Relaxed crystal structures

Mo2Fe3Si (R-3m), relaxed in OFR2:
{"group": "R-3m", "cell": {"a": 4.681, "c": 11.609}, "sites": [["Mo", "6c", 0, 0, 0.3751], ["Fe", "9d", 0.5, 0, 0.5], ["Si", "3a", 0, 0, 0]]}
